Relaxed structures from a DFT study of interstitial H in amorphous InGaZnO4 of low density (5.53 g/cm³)

They can include metastable forms and reference structures, such as a clean host or a free molecule. Learned potentials proposed many of the starting structures, and made any amorphous part.

A periodic cell (24 Ga, 1 H, 24 In, 96 O and 24 Zn atoms, charge +1), relaxed in r2SCAN:
169
Lattice="13.157 0 0 0 13.157 0 0 0 13.157" pbc="T T T"
O 0.328 9.624 0.087
O 10.603 9.614 0.126
In 6.932 12.082 0.279
Zn 3.563 12.915 0.342
O 8.513 4.662 0.394
In 5.096 8.59 0.525
O 6.72 1.417 0.587
O 2.62 4.768 0.588
O 3.544 1.676 0.693
Zn 5.225 2.743 0.728
O 10.685 6.739 0.915
In 2.249 10.252 0.863
Zn 9.399 8.257 1.041
Ga 10.503 12.5 0.965
In 6.923 5.955 1.217
Ga 12.084 9.886 1.255
In 10.345 4.575 1.507
O 3.306 8.588 1.538
Ga 0.099 2.292 1.649
O 0.666 6.334 1.588
O 3.765 11.569 1.684
In 8.387 1.758 1.835
O 5.734 4.298 1.778
O 11.547 2.744 1.925
H 5.251 11.585 2.015
O 11.753 11.561 2.01
O 6.248 11.75 2.237
O 9.857 0.325 2.341
Ga 1.924 5.222 2.307
O 5.89 7.698 2.299
O 0.997 0.865 2.426
Zn 2.692 1.909 2.43
Zn 12.141 6.907 2.357
O 1.309 3.451 2.616
O 11.818 8.803 2.716
O 1.171 10.553 2.683
O 8.242 6.255 2.756
O 8.919 9.041 2.8
O 9.115 3.379 2.986
O 3.43 5.802 3.241
Ga 4.796 4.55 3.34
O 11.359 5.351 3.298
In 0.212 12.312 3.294
O 4.024 2.889 3.447
In 3.998 8.008 3.406
Zn 3.382 11.924 3.526
Zn 10.786 2.366 3.62
O 7.528 0.873 3.709
In 7.436 7.975 3.777
Ga 10.411 9.365 3.829
Ga 6.324 12.672 3.871
O 4.599 0.171 4.078
Zn 10.223 12.68 4.097
O 1.992 7.948 4.162
In 8.2 4.94 4.287
Ga 1.751 9.797 4.3
O 3.605 10.099 4.331
Zn 1.293 3.131 4.666
O 5.924 5.034 4.742
O 1.88 12.357 4.681
Ga 12.192 4.794 4.817
O 0.928 5.082 4.832
O 10.033 10.916 4.772
Ga 4.364 1.8 4.893
O 5.613 8.321 4.919
O 12.112 12.896 4.869
O 12.439 2.847 5.047
O 10.126 1.304 5.094
O 10.886 8.305 5.26
O 6.481 11.522 5.3
Ga 1.863 6.612 5.42
O 8.143 6.8 5.43
O 0.382 10.176 5.424
In 8.094 1.743 5.534
O 2.578 1.959 5.521
Zn 5.109 10.145 5.59
O 5.85 2.176 5.817
Zn 12.653 8.563 5.78
O 8.257 3.758 5.935
Zn 5.428 6.667 5.851
Ga 1.961 0.315 6.099
Ga 11.855 1.274 6.074
O 3.488 6.373 6.249
O 11.417 5.544 6.274
Zn 12.823 11.681 6.354
In 9.866 7.042 6.57
O 0.65 7.35 6.581
Zn 10.021 10.583 6.649
In 6.325 3.985 6.74
O 0.323 0.36 6.986
Zn 7.067 12.216 6.981
O 8.072 0.784 7.375
O 4.62 10.396 7.509
O 5.848 5.884 7.645
O 9.634 8.908 7.683
O 11.755 10.809 7.734
O 2.885 13.091 7.674
O 11.09 1.444 7.791
In 12.9 5.9 7.778
O 8.573 11.341 7.848
O 6.898 8.521 8.038
O 8.89 6.001 8.226
In 3.491 6.141 8.303
Ga 4.263 12.043 8.313
O 5.861 12.916 8.376
Zn 9.548 0.149 8.533
O 6.448 3.002 8.504
Ga 7.236 6.732 8.565
O 11.457 7.176 8.593
O 0.639 2.648 8.731
O 1.495 5.754 8.75
Ga 5.259 9.162 8.725
Ga 8.264 9.723 8.669
Zn 11.274 9.069 8.811
Ga 6.912 1.256 8.919
Ga 11.934 2.659 8.909
O 11.627 4.482 8.927
In 1.507 0.815 9.079
O 3.693 4.322 9.239
Ga 10.398 5.802 9.279
O 3.983 7.948 9.33
Zn 12.186 11.696 9.423
Zn 1.753 4.033 9.563
O 8.478 1.147 10.099
O 6.124 9.942 10.125
O 3.702 11.802 10.066
O 10.435 12.329 10.053
In 5.319 3.581 10.178
O 0.543 12.526 10.259
O 7.076 6.901 10.376
O 8.895 9.573 10.418
O 11.864 9.888 10.514
O 5.874 1.552 10.609
O 11.646 2.13 10.647
O 1.524 9.319 10.61
O 2.768 1.468 10.677
Zn 1.984 11.242 10.845
Zn 4.379 0.402 10.875
Ga 3.011 8.252 10.926
O 10.043 6.063 11.043
O 7.126 3.999 11.133
In 10.264 0.809 11.391
O 1.131 4.103 11.422
Zn 4.972 10.819 11.403
In 7.306 8.721 11.455
Ga 13.116 8.987 11.537
In 10.174 10.771 11.579
In 8.123 5.657 11.738
O 2.748 6.621 11.734
In 7.574 2.126 11.849
O 12.768 7.189 11.76
Zn 12.544 3.224 11.885
O 4.419 3.769 12.141
O 3.799 9.418 12.13
In 2.468 2.746 12.341
Ga 11.259 6.329 12.382
O 5.172 12.497 12.376
Zn 0.332 13.113 12.362
O 11.568 12.738 12.615
Ga 3.969 5.513 12.673
In 0.961 5.819 12.685
O 1.94 12.013 12.702
O 6.474 10.009 12.928
O 9.325 1.831 12.95
O 0.516 1.908 13.01
O 11.972 4.708 12.957
O 5.4 6.579 12.951
O 8.012 7.476 13.012
O 8.986 12.024 12.998

A periodic cell (24 Ga, 1 H, 24 In, 96 O and 24 Zn atoms, charge +1), relaxed in HSE06:
169
Lattice="13.157 0 0 0 13.157 0 0 0 13.157" pbc="T T T"
O 0.321 9.647 0.101
O 10.596 9.62 0.119
In 6.942 11.984 0.284
Zn 3.585 12.917 0.345
O 8.531 4.673 0.395
In 5.066 8.573 0.518
O 6.722 1.482 0.592
O 2.622 4.775 0.577
O 3.541 1.684 0.686
Zn 5.224 2.767 0.722
O 10.685 6.726 0.904
In 2.232 10.28 0.898
Zn 9.399 8.248 1.029
Ga 10.494 12.512 0.954
In 6.916 5.955 1.19
Ga 12.064 9.904 1.253
In 10.345 4.58 1.514
O 0.676 6.338 1.573
O 3.302 8.63 1.551
Ga 0.095 2.313 1.654
O 3.752 11.59 1.701
In 8.379 1.755 1.833
O 5.712 4.332 1.771
O 11.543 2.758 1.926
H 5.236 11.614 2.019
O 11.76 11.586 1.994
O 6.231 11.77 2.233
O 9.831 0.318 2.329
Ga 1.934 5.231 2.286
Zn 12.147 6.911 2.335
O 5.869 7.702 2.287
O 0.983 0.889 2.438
Zn 2.688 1.935 2.416
O 1.306 3.471 2.619
O 8.197 6.237 2.748
O 11.796 8.811 2.702
O 1.167 10.574 2.711
O 8.908 9.013 2.804
O 9.103 3.381 2.975
O 3.421 5.814 3.239
Ga 4.787 4.565 3.335
O 11.37 5.354 3.294
In 0.216 12.335 3.295
In 3.994 8.024 3.401
O 4.016 2.907 3.454
Zn 10.776 2.392 3.627
Zn 3.386 11.938 3.551
O 7.529 0.877 3.722
In 7.416 7.956 3.753
Ga 10.395 9.359 3.826
Ga 6.321 12.683 3.876
O 4.605 0.19 4.082
Zn 10.224 12.68 4.086
O 2.012 7.962 4.184
In 8.164 4.931 4.272
Ga 1.761 9.809 4.317
O 3.608 10.111 4.343
Zn 1.292 3.153 4.68
O 5.917 5.028 4.738
O 1.874 12.383 4.687
Ga 12.192 4.812 4.823
O 10.026 10.912 4.762
Ga 4.364 1.818 4.892
O 0.92 5.092 4.873
O 5.609 8.309 4.904
O 12.108 12.898 4.859
O 10.124 1.305 5.09
O 12.426 2.864 5.051
O 10.889 8.328 5.27
O 6.47 11.533 5.3
Ga 1.867 6.624 5.436
O 8.155 6.796 5.394
In 8.098 1.739 5.536
O 2.582 1.971 5.528
O 0.417 10.181 5.462
Zn 5.118 10.137 5.592
O 5.844 2.188 5.82
Zn 5.418 6.654 5.845
Zn 12.657 8.585 5.794
O 8.243 3.751 5.911
Ga 1.958 0.334 6.106
Ga 11.853 1.277 6.064
O 11.417 5.58 6.268
O 3.487 6.377 6.265
Zn 12.833 11.691 6.357
In 9.855 7.043 6.538
O 0.65 7.362 6.585
Zn 10.026 10.563 6.643
In 6.334 3.976 6.744
O 0.316 0.372 6.97
Zn 7.066 12.203 6.992
O 8.066 0.776 7.367
O 4.631 10.389 7.521
O 5.877 5.87 7.63
O 9.652 8.883 7.689
O 11.759 10.807 7.734
O 2.87 13.081 7.684
O 11.098 1.448 7.785
In 12.902 5.917 7.769
O 8.568 11.309 7.835
O 6.904 8.509 8.061
O 8.918 6.016 8.211
In 3.488 6.132 8.305
Ga 4.259 12.036 8.312
O 5.849 12.921 8.372
Zn 9.552 0.178 8.535
O 6.453 3.001 8.506
Ga 7.253 6.716 8.559
O 11.504 7.174 8.647
O 1.504 5.707 8.694
Ga 5.257 9.147 8.732
Ga 8.284 9.7 8.664
O 0.648 2.612 8.762
Zn 11.3 9.064 8.808
Ga 6.91 1.255 8.913
Ga 11.944 2.658 8.902
O 11.636 4.475 8.88
In 1.525 0.8 9.102
O 3.721 4.338 9.258
Ga 10.421 5.799 9.264
O 3.969 7.937 9.32
Zn 12.176 11.686 9.438
Zn 1.769 4.019 9.555
O 8.475 1.145 10.09
O 3.705 11.799 10.067
O 10.427 12.328 10.066
In 5.339 3.579 10.183
O 6.1 9.897 10.15
O 0.546 12.521 10.255
O 7.107 6.865 10.37
O 8.867 9.577 10.425
O 11.855 9.887 10.532
O 5.881 1.552 10.604
O 11.62 2.161 10.641
O 1.515 9.318 10.622
O 2.779 1.448 10.694
Zn 4.404 0.388 10.874
Ga 3.001 8.249 10.92
Zn 1.985 11.241 10.855
O 10.065 6.015 11.034
O 7.131 3.98 11.156
In 10.273 0.819 11.378
O 1.153 4.098 11.421
In 7.296 8.682 11.445
Zn 4.959 10.803 11.406
Ga 13.111 8.993 11.557
In 10.155 10.762 11.573
In 8.154 5.627 11.729
O 2.738 6.62 11.729
In 7.571 2.101 11.849
O 12.772 7.197 11.787
Zn 12.563 3.22 11.882
O 4.411 3.774 12.128
O 3.795 9.4 12.124
In 2.476 2.739 12.332
Ga 11.268 6.314 12.376
O 5.205 12.475 12.386
Zn 0.332 13.112 12.381
O 11.559 12.762 12.614
Ga 3.962 5.512 12.654
In 0.962 5.812 12.678
O 1.944 12.012 12.713
O 9.311 1.784 12.937
O 5.384 6.583 12.945
O 6.475 9.953 12.936
O 0.524 1.918 13.021
O 11.997 4.71 12.953
O 8.018 7.449 12.991
O 8.977 11.987 13.008

A periodic cell (24 Ga, 24 In, 96 O and 24 Zn atoms), relaxed in r2SCAN:
168
Lattice="13.157 0 0 0 13.157 0 0 0 13.157" pbc="T T T"
O 10.507 9.784 0.079
O 7.947 12.248 0.07
Zn 3.571 12.94 0.302
O 8.798 4.885 0.379
In 4.84 8.439 0.399
Zn 0.398 13.098 0.371
Zn 4.968 2.867 0.647
O 2.574 4.784 0.58
O 3.358 1.662 0.664
O 6.449 1.683 0.682
Ga 9.475 13.114 0.705
In 7.933 3.078 0.84
In 2.234 10.229 0.772
O 10.807 6.891 0.89
Zn 9.457 8.341 0.98
In 6.227 11.478 1.012
In 6.91 6.192 1.143
Ga 12.037 10.221 1.069
O 3.154 8.506 1.528
O 4.04 11.495 1.502
O 12.424 11.97 1.504
O 0.709 6.389 1.587
O 5.924 4.368 1.672
In 10.521 4.827 1.681
Ga 0.067 2.471 1.796
O 11.536 2.969 2.031
O 5.851 7.785 2.19
O 0.967 0.913 2.325
Ga 1.973 5.29 2.31
Zn 12.299 7.208 2.327
O 9.864 0.289 2.398
Zn 2.667 1.94 2.484
O 11.918 9.117 2.576
O 1.417 10.66 2.644
O 1.378 3.526 2.717
O 8.175 6.364 2.727
O 8.914 3.543 2.757
O 9.056 8.99 2.781
O 6.669 10.912 2.886
Zn 10.206 2.071 3.08
O 4.286 2.762 3.219
Ga 4.912 4.508 3.239
O 3.555 5.769 3.162
O 11.534 5.63 3.343
In 4.016 7.995 3.368
Zn 3.686 11.835 3.401
In 0.296 12.32 3.356
In 7.415 8.163 3.708
Ga 10.536 9.361 3.799
O 5.005 0.004 4.045
In 8.132 4.998 4.238
O 2.01 7.947 4.154
Ga 1.816 9.798 4.22
Ga 6.596 12.133 4.207
Zn 9.945 12.691 4.173
O 3.663 10.058 4.309
O 2.154 12.547 4.453
Ga 4.655 1.684 4.704
O 5.943 4.955 4.713
O 10.167 10.89 4.727
O 8.031 13.139 4.693
Ga 12.314 4.818 4.789
O 12.097 12.961 4.834
Zn 1.516 3.269 4.858
O 1.047 5.197 4.922
O 5.598 8.218 4.865
O 10.223 1.591 4.957
O 12.743 2.985 5.168
O 11.067 8.361 5.262
O 0.468 10.386 5.274
O 2.881 2.001 5.391
O 8.18 6.882 5.355
Ga 1.869 6.761 5.545
In 8.259 1.774 5.666
Zn 4.977 9.925 5.739
O 6.419 11.13 5.728
Ga 11.897 1.444 5.845
O 6.028 2.162 5.77
Zn 5.444 6.573 5.787
O 8.31 3.83 5.921
Ga 2.198 0.358 5.972
Zn 12.712 8.921 6.092
O 11.496 5.566 6.24
O 3.527 6.467 6.294
Zn 12.88 11.844 6.32
In 9.946 7.019 6.427
Zn 10.095 10.451 6.549
O 0.681 7.537 6.701
O 0.541 0.421 6.821
In 6.415 3.92 6.819
Zn 7.207 12.254 7.006
O 8.17 0.849 7.541
O 11.917 10.564 7.513
O 11.211 1.433 7.63
O 5.921 5.851 7.598
O 4.407 10.257 7.614
O 3.064 13.134 7.579
In 12.973 5.914 7.739
O 9.651 8.826 7.663
O 8.754 11.319 7.777
O 6.9 8.549 8.036
O 8.953 5.999 8.139
Zn 9.697 0.005 8.328
In 3.61 6.048 8.32
Ga 4.305 11.983 8.299
O 5.923 12.83 8.383
Ga 7.314 6.753 8.47
O 6.623 3.01 8.644
O 1.604 5.587 8.594
O 11.551 7.141 8.643
Ga 8.306 9.73 8.598
O 0.673 2.635 8.695
Ga 11.983 2.663 8.788
O 11.669 4.476 8.822
Zn 11.25 8.985 8.815
Ga 5.237 9.108 8.768
In 1.49 0.757 8.874
Ga 6.907 1.181 8.994
Ga 10.445 5.776 9.21
Zn 12.25 11.546 9.22
O 3.853 4.291 9.347
O 4.016 7.852 9.387
Zn 1.861 3.94 9.557
O 0.673 12.303 9.802
O 10.603 12.391 9.822
O 3.694 11.773 10.066
O 6.075 9.909 10.159
O 8.213 0.699 10.311
O 7.131 6.876 10.293
In 5.495 3.545 10.366
O 8.858 9.665 10.386
O 11.502 2.283 10.549
O 1.455 9.316 10.489
O 11.819 9.87 10.452
O 5.698 1.446 10.566
O 2.589 1.462 10.599
Zn 4.146 0.386 10.783
Zn 1.905 11.288 10.843
Ga 2.913 8.262 10.853
O 10.048 5.997 10.983
In 10.126 0.933 11.136
O 1.071 4.089 11.38
In 7.304 8.714 11.418
Zn 4.95 10.832 11.416
Ga 13.089 8.968 11.464
In 10.199 10.879 11.461
In 8.117 5.589 11.631
O 7.063 3.874 11.687
O 2.663 6.649 11.717
O 12.74 7.175 11.686
Zn 12.468 3.227 11.872
In 7.025 0.689 12.087
O 4.236 3.72 12.111
O 3.61 9.479 12.094
In 2.288 2.653 12.295
Ga 11.228 6.343 12.342
O 5.22 12.545 12.372
O 10.686 12.61 12.534
Ga 3.866 5.479 12.571
In 0.898 5.806 12.685
O 1.909 12.056 12.75
O 5.333 6.523 12.827
O 9.105 1.613 12.941
O 8.074 7.469 12.924
O 6.25 9.798 12.902
O 12.005 4.764 12.957
O 0.336 1.961 13.129
O 0.291 9.634 13.145

A periodic cell (24 Ga, 24 In, 96 O and 24 Zn atoms), relaxed in HSE06:
168
Lattice="13.157 0 0 0 13.157 0 0 0 13.157" pbc="T T T"
O 10.505 9.792 0.088
O 7.915 12.273 0.082
Zn 3.571 12.948 0.299
O 8.819 4.873 0.368
In 4.827 8.45 0.407
Zn 0.409 13.102 0.372
O 3.368 1.681 0.644
O 6.462 1.722 0.648
Zn 4.979 2.897 0.607
O 2.578 4.799 0.573
Ga 9.456 13.115 0.694
In 7.955 3.081 0.818
In 2.223 10.246 0.797
O 10.798 6.871 0.883
Zn 9.461 8.337 0.984
In 6.21 11.478 1.005
In 6.879 6.194 1.129
Ga 12.036 10.228 1.077
O 3.162 8.545 1.546
O 4.027 11.511 1.505
O 12.442 11.971 1.505
O 0.713 6.389 1.576
O 5.899 4.387 1.661
In 10.526 4.814 1.679
Ga 0.073 2.479 1.787
O 11.544 2.971 2.029
O 5.839 7.783 2.192
O 0.977 0.928 2.318
Ga 1.977 5.296 2.297
Zn 12.292 7.199 2.308
O 9.889 0.28 2.373
Zn 2.678 1.975 2.456
O 11.887 9.111 2.571
O 1.375 3.538 2.708
O 8.915 3.537 2.739
O 8.133 6.325 2.713
O 1.402 10.663 2.665
O 9.034 8.96 2.798
O 6.649 10.981 2.878
Zn 10.204 2.06 3.066
O 4.266 2.792 3.25
Ga 4.904 4.525 3.232
O 3.547 5.783 3.159
O 11.532 5.619 3.339
In 0.309 12.348 3.349
In 4.02 8.009 3.371
Zn 3.695 11.848 3.411
In 7.41 8.099 3.704
Ga 10.515 9.369 3.795
O 4.979 0.048 4.049
Zn 9.902 12.685 4.147
In 8.114 4.966 4.219
O 2.041 7.961 4.186
Ga 1.837 9.815 4.235
Ga 6.569 12.188 4.2
O 3.68 10.066 4.309
O 2.147 12.541 4.464
O 8.01 0.038 4.629
Ga 4.638 1.716 4.727
O 5.946 4.958 4.697
O 10.166 10.9 4.722
Ga 12.312 4.828 4.794
O 12.132 12.971 4.837
O 10.211 1.573 4.947
Zn 1.501 3.272 4.869
O 1.041 5.2 4.93
O 5.608 8.204 4.863
O 12.725 2.995 5.18
O 8.206 6.848 5.324
O 11.043 8.392 5.277
O 0.504 10.364 5.316
O 2.864 2.001 5.408
Ga 1.879 6.752 5.551
In 8.255 1.763 5.677
Zn 5.004 9.926 5.732
O 6.387 11.196 5.723
Ga 11.879 1.444 5.83
O 6.014 2.182 5.791
Zn 5.431 6.553 5.787
O 8.301 3.811 5.9
Ga 2.202 0.351 5.981
Zn 12.727 8.892 6.062
O 11.503 5.603 6.236
O 3.527 6.451 6.312
Zn 12.903 11.834 6.316
In 9.937 7.015 6.41
Zn 10.119 10.425 6.545
O 0.683 7.517 6.701
O 0.563 0.396 6.848
In 6.437 3.918 6.834
Zn 7.194 12.229 7.052
O 8.164 0.829 7.54
O 11.918 10.574 7.529
O 11.213 1.425 7.617
O 5.954 5.842 7.593
O 4.438 10.246 7.618
O 3.078 13.126 7.583
In 12.97 5.914 7.744
O 9.679 8.801 7.679
O 8.759 11.29 7.767
O 8.975 6.015 8.137
O 6.919 8.547 8.061
In 3.594 6.043 8.327
Ga 4.308 11.969 8.3
Zn 9.704 13.146 8.314
O 5.919 12.825 8.422
Ga 7.329 6.749 8.478
O 1.603 5.543 8.552
Ga 8.343 9.707 8.608
O 0.662 2.601 8.721
O 6.637 3.007 8.65
O 11.601 7.127 8.713
Ga 11.976 2.649 8.786
O 11.657 4.459 8.785
Zn 11.31 8.978 8.795
Ga 5.244 9.092 8.777
In 1.496 0.738 8.872
Ga 6.912 1.183 9.003
Ga 10.46 5.771 9.209
Zn 12.245 11.551 9.24
O 3.871 4.296 9.337
O 4.002 7.844 9.377
Zn 1.865 3.918 9.542
O 0.672 12.307 9.812
O 10.591 12.39 9.827
O 3.692 11.769 10.062
O 6.044 9.871 10.19
O 8.207 0.711 10.324
O 7.162 6.882 10.297
In 5.503 3.554 10.359
O 8.832 9.684 10.408
O 11.475 2.284 10.546
O 1.451 9.311 10.502
O 11.82 9.863 10.467
O 2.596 1.455 10.59
O 5.704 1.464 10.573
Zn 4.161 0.387 10.753
Zn 1.904 11.287 10.845
Ga 2.912 8.262 10.854
O 10.062 5.967 10.985
In 10.117 0.925 11.134
O 1.085 4.082 11.379
In 7.293 8.712 11.429
Zn 4.932 10.828 11.423
Ga 13.091 8.966 11.482
In 10.205 10.862 11.461
In 8.136 5.601 11.636
O 7.041 3.928 11.684
O 2.65 6.646 11.703
O 12.745 7.179 11.721
Zn 12.479 3.214 11.861
In 7.014 0.686 12.085
O 4.223 3.738 12.087
O 3.603 9.467 12.101
In 2.297 2.645 12.273
Ga 11.236 6.324 12.342
O 5.215 12.547 12.367
O 10.649 12.596 12.521
Ga 3.856 5.489 12.555
In 0.9 5.795 12.681
O 5.306 6.546 12.833
O 1.913 12.052 12.758
O 9.113 1.614 12.936
O 12.023 4.756 12.949
O 8.058 7.462 12.927
O 6.245 9.79 12.92
O 0.35 1.964 13.126
O 0.291 9.646 13.156

A periodic cell (24 Ga, 1 H, 24 In, 96 O and 24 Zn atoms, charge +1), relaxed in r2SCAN:
169
Lattice="13.157 0 0 0 13.157 0 0 0 13.157" pbc="T T T"
O 0.254 9.608 0.004
O 7.963 12.273 0.019
O 10.445 9.809 0.099
Zn 3.554 12.925 0.288
O 8.778 4.865 0.383
In 4.867 8.441 0.413
Zn 0.388 13.082 0.37
O 3.361 1.647 0.647
Zn 4.97 2.856 0.629
O 2.558 4.801 0.62
O 6.44 1.651 0.68
Ga 9.492 13.131 0.688
In 2.208 10.184 0.752
In 7.918 3.059 0.868
O 10.769 6.911 0.899
In 6.202 11.565 0.874
Zn 9.412 8.355 0.992
In 6.927 6.178 1.149
Ga 11.993 10.219 1.064
O 3.182 8.519 1.539
O 4.151 11.532 1.52
O 12.435 11.945 1.512
O 0.686 6.4 1.624
O 5.947 4.35 1.669
In 10.517 4.813 1.666
Ga 0.067 2.445 1.792
O 11.544 2.963 2.038
O 5.886 7.782 2.223
O 0.977 0.888 2.317
Zn 12.255 7.203 2.338
O 9.895 0.273 2.382
Ga 1.938 5.293 2.372
Zn 2.672 1.934 2.457
O 11.83 9.117 2.571
O 1.503 10.694 2.646
O 1.382 3.494 2.699
O 8.229 6.321 2.727
O 8.915 3.506 2.762
O 8.897 9.113 2.798
H 7.779 10.637 2.797
O 6.924 11.127 2.793
Zn 10.225 2.053 3.083
O 4.288 2.762 3.201
Ga 4.92 4.506 3.225
O 3.567 5.771 3.163
O 11.491 5.619 3.345
In 4.036 7.978 3.374
Zn 3.658 11.855 3.39
In 0.307 12.307 3.356
In 7.434 7.99 3.792
Ga 10.463 9.381 3.796
O 5.025 0.018 3.996
In 8.17 4.935 4.241
O 2.048 7.975 4.168
Ga 1.869 9.823 4.235
Zn 10.03 12.724 4.182
O 3.722 10.077 4.299
Ga 6.627 12.28 4.253
O 2.161 12.544 4.475
O 8.096 0.071 4.621
Ga 4.663 1.704 4.691
O 5.964 4.955 4.694
O 10.089 10.901 4.728
Zn 1.534 3.266 4.818
Ga 12.324 4.806 4.761
O 1.069 5.22 4.755
O 12.097 12.942 4.827
O 5.605 8.189 4.902
O 10.281 1.619 4.97
O 12.784 2.993 5.189
O 11.022 8.358 5.23
O 0.472 10.38 5.248
O 2.897 2.006 5.383
O 8.225 6.803 5.383
Ga 1.857 6.746 5.514
In 8.323 1.788 5.702
Zn 5.02 9.925 5.738
O 6.472 11.139 5.656
O 6.046 2.151 5.752
Zn 5.379 6.527 5.794
Ga 11.947 1.442 5.873
Ga 2.189 0.382 5.978
O 8.325 3.829 5.959
Zn 12.701 8.89 6.003
O 11.531 5.55 6.226
O 3.486 6.407 6.298
Zn 12.884 11.83 6.318
In 9.982 6.997 6.464
Zn 10.083 10.458 6.555
O 0.649 7.507 6.654
O 0.515 0.444 6.801
In 6.408 3.911 6.809
Zn 7.179 12.206 7.051
O 8.152 0.814 7.531
O 11.905 10.575 7.504
O 11.204 1.435 7.644
O 5.899 5.836 7.601
O 4.449 10.267 7.596
O 3.028 13.134 7.587
O 9.652 8.825 7.653
In 12.966 5.907 7.753
O 8.733 11.3 7.795
O 6.896 8.531 8.042
O 8.942 5.989 8.154
Zn 9.679 -0.001 8.342
In 3.589 6.043 8.336
Ga 4.276 11.984 8.294
O 5.893 12.835 8.372
Ga 7.296 6.73 8.475
O 6.608 3.014 8.635
O 1.581 5.619 8.641
O 11.515 7.139 8.6
Ga 8.31 9.7 8.606
O 0.661 2.652 8.694
Ga 11.97 2.673 8.797
O 11.656 4.484 8.834
Zn 11.259 8.991 8.802
Ga 5.234 9.097 8.767
In 1.466 0.773 8.887
Ga 6.892 1.19 8.975
Ga 10.43 5.776 9.23
Zn 12.234 11.546 9.217
O 3.823 4.282 9.355
O 3.995 7.858 9.383
Zn 1.832 3.956 9.582
O 0.654 12.31 9.8
O 10.589 12.381 9.825
O 3.667 11.77 10.053
O 6.06 9.887 10.172
O 8.222 0.727 10.279
O 7.109 6.851 10.301
In 5.472 3.553 10.361
O 8.85 9.645 10.393
O 5.687 1.452 10.544
O 1.452 9.318 10.515
O 11.806 9.863 10.455
O 2.569 1.457 10.609
O 11.505 2.293 10.56
Zn 4.132 0.396 10.763
Zn 1.882 11.289 10.835
Ga 2.91 8.255 10.866
O 10.03 6.009 10.997
In 10.137 0.934 11.128
O 1.052 4.099 11.409
In 7.297 8.693 11.42
Zn 4.914 10.828 11.379
Ga 13.075 8.956 11.466
In 10.18 10.88 11.457
In 8.102 5.558 11.628
O 7.046 3.842 11.684
O 2.655 6.654 11.744
O 12.728 7.165 11.692
Zn 12.453 3.236 11.896
In 7.044 0.748 12.047
O 4.22 3.73 12.124
O 3.618 9.473 12.11
In 2.276 2.657 12.3
O 5.202 12.556 12.314
Ga 11.208 6.356 12.357
O 10.705 12.614 12.527
Ga 3.85 5.485 12.611
In 0.889 5.814 12.723
O 1.912 12.02 12.766
O 9.104 1.625 12.931
O 5.329 6.519 12.859
O 8.06 7.457 12.933
O 6.281 9.795 12.928
O 11.976 4.773 12.981
O 0.328 1.941 13.125
